Relaxed structures: bilayer InBr3

The layers stand free in vacuum.

One layer alone (6 Br and 2 In atoms), relaxed in r2SCAN+rVV10:
8
Lattice="6.7315 0 0 -3.3657 5.8297 0 0 0 25.92" pbc="T T F"
Br 3.204 0 14.571
Br -0.01 2.028 14.573
Br 3.356 3.802 14.573
In 2.186 1.944 16.126
In -1.18 3.886 16.126
Br 1.167 0 17.68
Br 4.378 2.03 17.68
Br 1.012 3.8 17.68
